Relaxed structures from a DFT study of a Si vacancy near the interface of SiO2 on Si0.75Ge0.25(001) strained to Si

They can include metastable forms and reference structures, such as a clean host or a free molecule. Learned potentials proposed many of the starting structures, and made any amorphous part.

A periodic cell (Ge20H6O69Si112, charge +1, net moment 1 μB), relaxed in r2SCAN:
207
Lattice="10.8886 0 0 0 10.8886 0 0.5327 0.1803 30.2467" pbc="T T T"
O 0.505 10.537 0.083
O 8.374 2.899 0.343
Si 1.807 7.282 0.378
Si 1.432 1.036 0.644
Si 4.342 4.201 0.607
Si 4.227 9.24 0.613
Si 7.297 1.708 0.731
Si 9.051 9.106 0.804
Si 9.563 3.846 0.99
Si 7.786 7.149 1.218
Si 0.429 8.981 1.316
Si 2.739 5.521 1.804
Si 3.057 10.883 1.947
Si 0.193 2.472 2.046
Si 5.702 2.899 2.014
Si 5.732 8.071 2.006
Si 8.222 0.02 2.084
Si 8.796 5.462 2.595
Si 1.455 4.076 3.22
Si 4.254 1.514 3.295
Si 4.186 6.765 3.25
Si 1.522 9.664 3.283
Si 6.811 9.599 3.424
Si 9.634 1.288 3.458
Si 7.037 4.161 3.49
Ge 10.663 5.369 4.405
Si 2.791 8.145 4.58
Si 2.827 2.812 4.674
Ge 5.418 0.048 4.782
Si 8.263 2.669 4.796
Ge 5.493 5.446 4.759
Si 8.211 8.285 4.765
Ge 0.103 10.835 4.808
Ge 1.282 6.803 5.899
Ge 1.478 1.429 6.112
Si 4.126 4.093 6.146
Si 9.578 4.059 6.12
Ge 6.881 6.876 6.133
Si 4.05 9.5 6.095
Ge 6.864 1.366 6.189
Si 9.573 9.515 6.186
Si 2.698 5.464 7.413
Si 5.488 2.763 7.533
Si 10.956 2.752 7.511
Si 8.234 5.436 7.486
Si 10.933 8.141 7.477
Si 5.448 8.214 7.505
Si 2.777 10.889 7.503
Si 8.235 10.888 7.561
Si 4.066 6.837 8.828
Si 9.585 6.79 8.849
Si 1.409 9.51 8.841
Si 4.127 1.382 8.851
Si 9.574 1.401 8.893
Si 1.442 4.085 8.858
Si 6.881 4.097 8.876
Si 6.846 9.527 8.882
Si 2.817 2.749 10.239
Ge 10.937 5.411 10.25
Ge 5.463 5.451 10.229
Si 2.774 8.209 10.247
Si 8.227 8.153 10.201
Si 8.233 2.765 10.279
Ge 5.464 10.915 10.258
Ge 10.924 10.863 10.257
Ge 1.468 1.371 11.647
Si 9.529 9.476 11.622
Ge 6.832 1.423 11.689
Si 4.15 4.074 11.67
Si 9.592 4.073 11.692
Ge 1.447 6.799 11.655
Ge 6.888 6.827 11.66
Si 4.1 9.565 11.662
Si 10.978 2.718 13.029
Si 10.876 8.113 12.995
Si 5.492 8.236 12.983
Si 8.163 10.826 12.972
Si 5.473 2.79 13.146
Si 2.849 5.44 13.053
Si 8.257 5.436 13.074
Si 2.795 10.908 13.112
Si 9.549 1.287 14.239
Si 1.367 9.433 14.31
Si 1.498 4.057 14.391
Si 4.211 6.887 14.368
Si 6.82 9.526 14.417
Si 4.123 1.419 14.545
Si 6.915 4.138 14.495
Si 9.58 6.803 14.479
Si 10.84 10.752 15.581
Si 8.318 2.654 15.69
Si 2.763 8.17 15.706
Ge 11.031 5.413 15.797
Ge 5.713 5.741 15.846
Si 8.214 8.219 15.796
Si 2.969 2.975 15.935
Ge 5.522 10.919 15.896
O 1.012 0.889 16.296
Si 10.022 3.618 16.971
Si 7.241 1.168 17.144
Si 4.152 4.599 17.087
Si 1.759 6.578 17.109
Si 3.921 9.616 17.12
Si 9.36 9.757 17.091
Si 0.754 2.005 17.445
O 2.261 2.627 17.433
Ge 6.893 7.179 17.505
O 2.966 5.604 17.639
O 8.314 10.911 17.639
H 2.982 10.546 17.807
H 9.587 3.995 18.327
O 6.74 2.012 18.448
O 4.954 3.979 18.362
O 1.05 7.223 18.423
O 9.934 8.97 18.414
Si 5.327 8.58 18.642
O 11.161 1.212 18.772
Si 6.263 3.409 19.114
O 7.494 4.474 19.137
O 9.546 6.418 19.186
Si 10.581 7.678 19.164
Si 7.97 6.019 19.39
O 5.963 9.85 19.495
O 4.757 7.542 19.791
Si 10.915 1.236 20.367
O 5.815 3.127 20.627
O 10.995 8.14 20.658
O 9.332 1.195 20.763
O 0.69 2.597 20.896
O 4.661 0.78 21.033
O 7.736 6.287 20.992
Si 5.668 10.41 20.995
O 0.692 10.769 20.977
O 3.261 2.943 21.34
Si 4.579 7.672 21.402
Si 4.728 2.326 21.509
O 1.61 4.968 21.625
Si 10.919 9.434 21.623
O 7.05 10.924 21.643
Si 1.771 3.348 21.82
O 3.053 7.274 21.76
O 4.969 9.194 21.821
Si 8.611 0.281 21.903
O 9.351 9.73 21.921
O 5.524 6.66 22.228
Si 7.016 6.085 22.436
Si 2.346 6.062 22.56
O 6.982 4.536 22.929
O 5.272 2.468 23.032
O 0.782 9.131 23.015
O 8.808 1.006 23.337
O 1.441 2.868 23.328
O 3.477 5.22 23.362
O 7.717 6.938 23.627
O 1.353 6.664 23.68
Si 6.22 3.465 23.887
H 1.872 3.303 24.069
Si 0.669 8.031 24.186
O 10.034 7.699 24.527
Si 8.146 1.211 24.789
O 7.251 2.563 24.759
O 5.299 4.288 24.942
Si 3.922 5.122 24.9
Si 8.595 7.171 24.963
O 7.25 10.777 25.124
O 4.127 6.595 25.527
O 1.371 8.598 25.515
O 2.692 4.324 25.618
O 8.726 5.754 25.772
O 9.329 1.382 25.906
O 7.975 8.324 25.937
O 5.475 8.883 25.991
Si 6.947 9.561 26.153
H 2.751 10.621 26.191
O 0.788 2.648 26.439
Si 4.599 7.674 26.637
Si 2.14 9.384 26.685
Si 2.052 3.557 26.884
Si 10.211 2.195 26.985
O 9.42 3.578 27.343
Si 9.02 5.165 27.254
O 3.282 8.379 27.277
O 3.2 2.61 27.502
O 7.054 10.257 27.627
O 5.373 4.159 27.687
O 5.473 6.851 27.737
O 10.269 6.033 27.859
O 1.066 9.796 27.857
O 5.409 1.475 28.037
O 1.627 4.636 28.002
O 7.676 5.39 28.127
O 10.523 1.158 28.26
Si 4.599 2.852 28.263
Si 6.081 5.475 28.339
Si 6.333 0.325 28.708
Si 0.624 5.604 28.807
Si 10.997 10.606 28.852
O 1.521 6.853 29.336
O 9.77 9.721 29.428
O 7.423 1.137 29.584
H 2.248 1.832 29.585
O 5.413 10.257 29.63
O 4.305 3.201 29.835
O 5.753 5.428 29.933
O 10.878 4.818 30.054
H 8.234 6.678 30.131
O 3.681 8.337 30.226

A periodic cell (Ge20H6O69Si112), relaxed in r2SCAN:
207
Lattice="10.8886 0 0 0 10.8886 0 0.5327 0.1803 30.2467" pbc="T T T"
O 3.137 8.136 0.011
O 0.51 10.531 0.08
O 8.385 2.832 0.307
Si 1.806 7.25 0.425
Si 4.352 4.186 0.63
Si 4.225 9.218 0.642
Si 1.438 1.008 0.657
Si 7.304 1.663 0.745
Si 9.059 9.089 0.86
Si 9.564 3.784 0.97
Si 7.806 7.136 1.274
Si 0.425 8.933 1.385
Si 2.754 5.504 1.831
Si 5.711 2.874 2.02
Si 5.754 8.094 2.047
Si 3.059 10.869 1.965
Si 0.201 2.446 2.052
Si 8.21 10.888 2.124
Si 8.816 5.403 2.56
Si 1.444 4.07 3.227
Si 4.242 1.519 3.304
Si 4.2 6.772 3.264
Si 1.523 9.666 3.316
Si 9.637 1.278 3.47
Si 7.044 4.147 3.483
Si 6.826 9.598 3.506
Ge 10.641 5.363 4.373
Si 2.796 8.142 4.597
Si 8.399 8.219 4.565
Si 2.83 2.831 4.674
Ge 5.401 0.06 4.782
Si 8.264 2.662 4.802
Ge 5.535 5.47 4.765
Ge 0.094 10.83 4.839
Ge 1.264 6.798 5.886
Ge 1.483 1.44 6.11
Si 4.141 4.118 6.135
Si 9.578 4.067 6.115
Ge 6.966 6.956 6.053
Si 4.052 9.509 6.105
Ge 6.853 1.369 6.193
Si 9.511 9.505 6.159
Si 2.701 5.481 7.401
Si 10.914 8.162 7.448
Si 5.488 2.781 7.527
Si 10.96 2.764 7.505
Si 8.23 5.466 7.453
Si 5.488 8.212 7.467
Si 2.775 10.896 7.504
Si 8.24 10.897 7.557
Si 4.128 1.394 8.845
Si 1.448 4.099 8.847
Si 9.587 6.801 8.833
Si 4.083 6.857 8.801
Si 1.397 9.516 8.825
Si 9.569 1.417 8.884
Si 6.887 4.123 8.856
Si 6.846 9.539 8.873
Si 2.818 2.762 10.23
Ge 10.938 5.425 10.236
Ge 5.465 5.466 10.214
Si 2.779 8.223 10.223
Si 8.229 8.164 10.188
Ge 5.466 10.924 10.248
Ge 10.919 10.873 10.243
Si 8.235 2.789 10.264
Ge 1.466 1.381 11.634
Ge 1.454 6.813 11.638
Ge 6.889 6.839 11.648
Si 9.529 9.486 11.612
Si 4.098 9.578 11.649
Ge 6.835 1.437 11.674
Si 4.154 4.088 11.658
Si 9.594 4.089 11.681
Si 10.978 2.729 13.016
Si 2.851 5.452 13.04
Si 10.881 8.124 12.982
Si 5.491 8.248 12.969
Si 8.165 10.839 12.962
Si 5.475 2.801 13.133
Si 8.259 5.45 13.064
Si 2.794 10.919 13.101
Si 9.552 1.298 14.231
Si 1.367 9.446 14.301
Si 1.499 4.068 14.378
Si 4.212 6.9 14.357
Si 6.818 9.538 14.405
Si 4.122 1.43 14.535
Si 6.917 4.148 14.482
Si 9.582 6.815 14.467
Si 10.839 10.761 15.574
Si 8.317 2.663 15.681
Si 2.763 8.181 15.697
Ge 11.031 5.422 15.787
Ge 5.711 5.748 15.834
Si 8.212 8.228 15.785
Si 2.966 2.985 15.925
Ge 5.521 10.929 15.887
O 1.01 0.888 16.308
Si 10.021 3.628 16.961
Si 7.241 1.176 17.134
Si 4.15 4.608 17.075
Si 1.759 6.586 17.097
Si 3.924 9.622 17.115
Si 9.357 9.764 17.079
Si 0.752 2.016 17.442
O 2.258 2.638 17.428
Ge 6.893 7.184 17.495
O 2.966 5.613 17.635
O 8.313 10.919 17.635
H 2.989 10.549 17.812
H 9.589 4.004 18.319
O 6.739 2.018 18.442
O 4.952 3.988 18.355
O 1.049 7.23 18.415
O 9.932 8.978 18.407
Si 5.329 8.582 18.635
O 11.16 1.235 18.78
Si 6.261 3.415 19.104
O 7.492 4.48 19.134
O 9.545 6.425 19.183
Si 10.58 7.685 19.152
Si 7.967 6.026 19.382
O 5.965 9.851 19.495
O 4.763 7.545 19.791
Si 10.911 1.245 20.372
O 5.811 3.132 20.617
O 10.997 8.145 20.647
O 9.329 1.202 20.773
O 0.683 2.603 20.915
O 4.659 0.783 21.027
O 7.739 6.287 20.989
Si 5.667 10.413 20.991
O 0.686 10.774 20.978
O 3.258 2.945 21.332
Si 4.585 7.675 21.401
Si 4.727 2.331 21.501
O 1.61 4.971 21.637
Si 10.914 9.435 21.617
O 7.045 10.931 21.645
Si 1.773 3.351 21.829
O 3.06 7.274 21.76
O 4.967 9.199 21.82
Si 8.607 0.28 21.906
O 9.343 9.727 21.907
O 5.534 6.668 22.231
Si 7.024 6.084 22.434
Si 2.352 6.066 22.567
O 6.984 4.532 22.922
O 5.27 2.471 23.024
O 0.771 9.13 23.01
O 8.809 0.986 23.348
O 1.458 2.866 23.338
O 3.485 5.223 23.363
O 7.734 6.928 23.626
O 1.361 6.673 23.684
Si 6.223 3.462 23.883
H 1.892 3.296 24.081
Si 0.671 8.039 24.192
O 10.04 7.699 24.541
O 7.25 2.552 24.749
Si 8.142 1.198 24.799
O 5.306 4.287 24.939
Si 3.92 5.107 24.904
Si 8.599 7.164 24.973
O 7.238 10.767 25.13
O 4.106 6.575 25.545
O 1.384 8.618 25.507
O 2.695 4.279 25.593
O 8.734 5.749 25.78
O 9.323 1.374 25.913
O 7.966 8.317 25.934
O 5.463 8.861 25.988
Si 6.931 9.548 26.161
H 2.749 10.622 26.243
O 0.783 2.638 26.456
Si 4.586 7.658 26.651
Si 2.128 9.38 26.713
Si 2.052 3.548 26.886
Si 10.206 2.179 27.005
O 9.414 3.568 27.343
Si 9.021 5.157 27.267
O 3.269 8.364 27.288
O 3.197 2.607 27.511
O 7.029 10.239 27.631
O 5.372 4.145 27.691
O 5.467 6.836 27.742
O 10.268 6.024 27.872
O 1.033 9.77 27.864
O 1.646 4.671 27.962
O 5.4 1.461 28.051
O 7.67 5.381 28.125
O 10.513 1.135 28.265
Si 4.595 2.842 28.281
Si 6.077 5.461 28.352
Si 6.308 0.297 28.727
Si 0.627 5.587 28.817
Si 10.988 10.588 28.886
O 1.506 6.831 29.38
O 9.764 9.709 29.472
O 7.404 1.088 29.603
H 2.259 1.827 29.609
O 5.374 10.225 29.625
O 4.301 3.199 29.845
O 5.752 5.415 29.94
O 10.893 4.729 30.015
H 8.196 6.695 30.174

A periodic cell (Ge20H6O69Si112, charge -4), relaxed in r2SCAN:
207
Lattice="10.8886 0 0 0 10.8886 0 0.5327 0.1803 30.2467" pbc="T T T"
O 2.605 8.4 0.146
O 8.375 2.695 0.273
Si 3.868 9.364 0.641
Si 4.331 4.256 0.724
Si 9.576 8.828 0.733
Si 1.339 1.266 0.784
Si 7.335 1.515 0.797
Si 7.584 7.358 0.771
Si 1.198 7.677 0.791
Si 9.468 3.793 0.889
Si 2.653 5.62 1.892
Si 5.613 8.196 1.87
Si 8.497 10.712 2.039
Si 5.699 2.782 2.064
Si 8.404 5.541 2.05
Si 2.812 10.871 2.085
Si 0.089 2.618 2.204
Si 1.428 9.221 3.148
Si 9.874 7.002 3.221
Si 4.229 1.408 3.323
Si 1.524 4.109 3.35
Si 4.244 6.791 3.257
Si 6.925 9.527 3.344
Si 7.054 4.129 3.399
Si 9.669 1.232 3.511
Si 8.338 8.119 4.649
Si 2.921 8.186 4.647
Si 2.892 2.754 4.712
Ge 5.567 5.423 4.728
Ge 0.106 5.479 4.709
Ge 0.201 10.663 4.709
Ge 5.568 10.897 4.738
Si 8.362 2.721 4.777
Ge 1.534 1.312 6.085
Ge 1.581 6.812 6.108
Ge 6.979 6.832 6.133
Si 9.63 9.441 6.135
Si 4.212 9.493 6.124
Ge 6.968 1.385 6.167
Si 4.217 4.064 6.151
Si 9.707 4.062 6.154
Si 0.155 2.683 7.505
Si 5.572 2.737 7.537
Si 2.893 5.421 7.537
Si 8.331 5.404 7.508
Si 0.138 8.134 7.497
Si 5.573 8.176 7.524
Si 8.336 10.848 7.521
Si 2.886 10.85 7.51
Si 4.209 1.362 8.863
Si 9.662 1.357 8.886
Si 1.539 4.024 8.869
Si 6.981 4.059 8.886
Si 4.221 6.819 8.899
Si 9.679 6.777 8.863
Si 1.509 9.488 8.856
Si 6.957 9.511 8.887
Ge 11.025 5.369 10.242
Si 8.325 8.137 10.203
Si 2.861 8.181 10.247
Si 2.898 2.709 10.253
Si 8.325 2.719 10.259
Ge 5.583 5.407 10.267
Ge 11.005 10.823 10.261
Ge 5.551 10.887 10.254
Si 9.611 9.442 11.638
Ge 1.539 1.343 11.662
Ge 6.922 1.403 11.705
Si 4.228 4.035 11.676
Si 9.667 4.036 11.68
Ge 1.537 6.77 11.668
Ge 6.99 6.813 11.683
Si 4.165 9.551 11.658
Si 11.029 2.695 13.017
Si 2.927 5.378 13.048
Si 10.933 8.083 12.986
Si 5.541 8.214 12.966
Si 8.248 10.777 12.968
Si 5.518 2.761 13.141
Si 8.343 5.392 13.067
Si 2.865 10.863 13.11
Si 9.613 1.256 14.232
Si 4.258 6.862 14.348
Si 1.422 9.401 14.297
Si 1.567 4.011 14.377
Si 6.877 9.495 14.399
Si 4.165 1.409 14.529
Si 6.976 4.101 14.474
Si 9.636 6.783 14.468
Si 10.873 10.7 15.55
Si 8.369 2.615 15.661
Si 2.797 8.128 15.678
Ge 11.083 5.374 15.767
Ge 5.753 5.701 15.808
Si 8.257 8.188 15.767
Si 3.017 2.944 15.909
Ge 5.563 10.894 15.864
O 1.041 0.805 16.341
Si 10.063 3.59 16.94
Si 4.189 4.577 17.049
Si 7.284 1.136 17.113
Si 1.794 6.538 17.087
Si 3.949 9.587 17.07
Si 9.388 9.725 17.051
Si 0.796 1.986 17.412
O 2.308 2.589 17.428
Ge 6.914 7.15 17.479
O 3.011 5.577 17.645
O 8.347 10.875 17.643
H 3.031 10.497 17.814
O 4.996 3.963 18.345
H 9.634 3.954 18.308
O 6.797 1.992 18.439
O 1.079 7.174 18.425
O 9.964 8.946 18.401
Si 5.327 8.541 18.587
O 11.215 1.26 18.797
Si 6.302 3.387 19.083
Si 10.607 7.651 19.134
O 7.528 4.455 19.19
O 9.565 6.398 19.213
Si 7.973 6.023 19.372
O 5.928 9.826 19.472
O 4.725 7.535 19.77
Si 10.902 1.247 20.36
O 5.819 3.091 20.595
O 11.017 8.13 20.639
O 9.306 1.18 20.713
Si 5.621 10.4 20.95
O 4.621 0.778 21.023
O 0.634 2.587 20.996
O 7.729 6.33 20.984
O 0.668 10.774 20.974
O 3.232 2.958 21.271
Si 4.542 7.674 21.368
Si 4.701 2.336 21.462
Si 10.897 9.426 21.588
O 7.01 10.905 21.592
O 1.576 4.96 21.671
O 3.019 7.27 21.746
Si 8.572 0.261 21.837
Si 1.768 3.342 21.848
O 4.91 9.201 21.795
O 9.318 9.711 21.855
O 5.497 6.682 22.208
Si 6.997 6.127 22.416
Si 2.314 6.078 22.58
O 6.954 4.568 22.881
O 5.202 2.523 22.995
O 0.745 9.153 22.994
O 8.746 0.985 23.265
O 1.543 2.845 23.368
O 3.454 5.259 23.383
O 7.671 6.976 23.626
O 1.308 6.697 23.674
Si 6.178 3.507 23.84
H 1.954 3.298 24.113
Si 0.629 8.072 24.187
O 9.983 7.754 24.487
Si 8.124 1.249 24.73
O 7.207 2.583 24.667
O 5.298 4.34 24.911
Si 3.907 5.154 24.927
Si 8.547 7.238 24.97
O 7.232 10.838 25.148
O 4.095 6.628 25.539
O 1.333 8.643 25.498
O 2.704 4.317 25.618
O 9.369 1.53 25.716
O 8.69 5.845 25.786
O 7.94 8.409 25.92
O 5.436 8.894 25.924
H 2.842 10.605 25.968
Si 6.878 9.616 26.172
O 0.724 2.848 26.505
Si 4.551 7.727 26.65
Si 2.139 9.495 26.624
Si 10.13 2.303 26.927
Si 2.006 3.725 26.969
O 9.264 3.64 27.247
O 3.237 8.455 27.243
Si 8.938 5.234 27.284
O 3.091 2.741 27.639
O 6.878 10.275 27.643
O 5.25 4.259 27.681
O 1.111 10.087 27.701
O 5.409 6.927 27.762
O 1.65 4.977 27.91
O 10.16 6.071 27.942
O 5.347 1.551 28.026
O 10.292 1.201 28.094
O 7.563 5.419 28.09
Si 4.548 2.928 28.324
Si 5.988 5.538 28.393
Si 6.118 0.306 28.764
Si 11.035 10.806 28.807
Si 0.547 5.678 28.907
O 10.011 9.712 29.397
O 5.052 10.254 29.522
H 7.805 7.305 29.582
O 7.233 0.97 29.705
O 1.208 6.925 29.657
O 10.894 4.492 29.849
O 4.408 3.253 29.888
O 1.017 0.446 30.036
O 5.708 5.486 29.977
H 2.47 2.404 30.101

A periodic cell (Ge20H6O69Si112, charge -3, net moment 1 μB), relaxed in r2SCAN:
207
Lattice="10.8886 0 0 0 10.8886 0 0.5327 0.1803 30.2467" pbc="T T T"
O 2.938 8.179 0.079
O 8.382 2.74 0.283
Si 4.004 9.33 0.644
Si 4.429 4.146 0.709
Si 9.142 9.047 0.729
Si 1.334 1.2 0.767
Si 7.295 1.601 0.792
Si 7.47 7.336 0.781
Si 9.491 3.801 0.92
Si 1.738 7.321 0.855
Si 2.823 5.418 1.909
Si 5.616 8.18 1.962
Si 2.778 10.757 2.04
Si 5.709 2.758 2.097
Si 8.427 5.57 2.054
Si 8.323 10.819 2.078
Si 0.096 2.569 2.199
Si 1.294 8.998 2.921
Si 9.891 7.035 3.226
Si 4.19 1.334 3.284
Si 4.262 6.735 3.289
Si 1.516 4.055 3.354
Si 7.07 4.133 3.401
Si 6.893 9.524 3.417
Si 9.658 1.216 3.521
Si 2.828 8.115 4.549
Ge 0.19 10.586 4.636
Si 2.883 2.7 4.699
Ge 0.092 5.454 4.693
Si 8.346 8.129 4.67
Si 8.35 2.707 4.771
Ge 5.579 5.392 4.752
Ge 5.507 10.88 4.764
Ge 1.49 1.272 6.048
Si 4.202 4.027 6.139
Si 9.691 4.044 6.146
Ge 1.551 6.786 6.097
Ge 6.973 6.821 6.126
Si 4.118 9.448 6.066
Si 9.63 9.445 6.144
Ge 6.943 1.371 6.155
Si 0.145 2.659 7.484
Si 5.559 2.717 7.534
Si 2.874 5.398 7.515
Si 8.319 5.394 7.502
Si 11.011 8.117 7.492
Si 5.523 8.16 7.481
Si 2.84 10.825 7.482
Si 8.315 10.839 7.511
Si 4.177 1.338 8.835
Si 1.515 4.008 8.849
Si 9.643 1.346 8.876
Si 6.96 4.052 8.878
Si 4.2 6.8 8.879
Si 9.659 6.766 8.858
Si 1.483 9.474 8.854
Si 6.913 9.5 8.852
Si 2.88 2.699 10.237
Ge 11.009 5.36 10.233
Si 8.293 8.132 10.185
Si 2.848 8.168 10.242
Ge 5.521 10.874 10.236
Si 8.308 2.714 10.257
Ge 5.567 5.405 10.258
Ge 10.99 10.823 10.258
Si 9.588 9.443 11.62
Ge 1.526 1.339 11.655
Ge 6.893 1.388 11.68
Si 4.211 4.033 11.664
Si 9.652 4.036 11.676
Ge 1.514 6.761 11.653
Ge 6.969 6.809 11.672
Si 4.153 9.542 11.655
Si 11.025 2.695 13.018
Si 2.915 5.39 13.042
Si 10.925 8.085 12.98
Si 5.537 8.215 12.972
Si 8.228 10.787 12.962
Si 5.517 2.759 13.132
Si 8.331 5.403 13.065
Si 2.855 10.868 13.11
Si 9.601 1.262 14.228
Si 1.41 9.409 14.299
Si 1.552 4.028 14.377
Si 4.253 6.864 14.351
Si 6.867 9.505 14.405
Si 4.165 1.405 14.532
Si 6.962 4.112 14.472
Si 9.63 6.788 14.469
Si 10.873 10.718 15.559
Si 8.36 2.628 15.663
Si 2.795 8.138 15.685
Ge 11.081 5.395 15.775
Ge 5.752 5.714 15.82
Si 8.254 8.197 15.778
Si 3.014 2.958 15.908
Ge 5.565 10.903 15.88
O 1.037 0.83 16.339
Si 10.055 3.608 16.937
Si 7.285 1.153 17.128
Si 4.189 4.585 17.059
Si 1.796 6.553 17.099
Si 3.952 9.592 17.085
Si 9.389 9.738 17.059
Si 0.791 2.008 17.415
O 2.304 2.609 17.42
Ge 6.919 7.164 17.491
O 3.009 5.585 17.649
O 8.352 10.893 17.645
H 3.027 10.507 17.812
O 4.998 3.97 18.347
H 9.622 3.974 18.301
O 6.802 2.01 18.449
O 1.083 7.191 18.432
O 9.971 8.96 18.401
Si 5.342 8.563 18.61
O 11.206 1.292 18.796
Si 6.305 3.405 19.097
Si 10.613 7.672 19.148
O 7.529 4.476 19.186
O 9.571 6.418 19.22
Si 7.982 6.039 19.391
O 5.941 9.854 19.479
O 4.764 7.548 19.792
Si 10.911 1.279 20.367
O 5.825 3.119 20.607
O 11.022 8.162 20.645
O 9.319 1.21 20.728
O 4.643 0.803 21.03
O 0.647 2.62 20.995
O 7.74 6.339 21
Si 5.644 10.426 20.964
O 0.688 10.805 20.96
O 3.24 2.974 21.28
Si 4.571 7.697 21.392
Si 4.709 2.359 21.478
Si 10.925 9.463 21.594
O 7.034 10.923 21.606
O 1.595 4.991 21.668
O 3.044 7.294 21.75
O 4.932 9.228 21.806
Si 8.593 0.295 21.863
Si 1.779 3.373 21.853
O 9.351 9.752 21.886
O 5.527 6.717 22.244
Si 7.02 6.136 22.441
Si 2.329 6.107 22.582
O 6.96 4.575 22.891
O 5.204 2.543 23.012
O 0.804 9.195 22.983
O 8.761 1.033 23.285
O 1.544 2.884 23.375
O 3.464 5.289 23.391
O 1.318 6.729 23.669
O 7.719 6.955 23.656
Si 6.179 3.526 23.859
H 1.945 3.344 24.121
Si 0.664 8.117 24.176
O 10.008 7.838 24.463
O 7.201 2.604 24.696
Si 8.143 1.289 24.754
O 5.302 4.373 24.923
Si 3.925 5.21 24.934
Si 8.607 7.266 24.981
O 7.276 10.858 25.166
O 4.137 6.689 25.527
O 1.372 8.673 25.492
O 9.384 1.607 25.738
O 2.712 4.413 25.655
O 8.836 5.902 25.829
O 7.966 8.418 25.929
O 5.466 8.935 26.004
H 2.804 10.663 26.09
Si 6.926 9.638 26.194
O 0.746 2.934 26.533
Si 4.567 7.751 26.684
Si 2.124 9.499 26.67
Si 10.161 2.365 26.949
Si 2.034 3.799 27
O 9.313 3.701 27.319
Si 9.009 5.299 27.338
O 3.238 8.465 27.271
O 3.116 2.784 27.628
O 5.328 4.225 27.685
O 1.041 10.002 27.749
O 6.984 10.302 27.661
O 5.385 6.904 27.796
O 5.336 1.502 27.973
O 1.707 5.038 27.985
O 10.345 1.241 28.095
O 7.598 5.494 28.076
O 10.209 6.127 28.068
Si 4.586 2.902 28.297
Si 6.022 5.527 28.394
Si 6.178 0.327 28.747
Si 10.987 10.803 28.815
Si 0.606 5.705 29.005
O 9.858 9.79 29.381
O 5.183 10.235 29.544
H 7.68 7.306 29.596
O 7.247 1.086 29.666
O 1.262 6.929 29.843
O 4.456 3.176 29.873
O 10.967 4.492 29.914
H 2.454 2.312 30.044
O 5.768 5.418 29.984
O 0.96 0.361 30.082
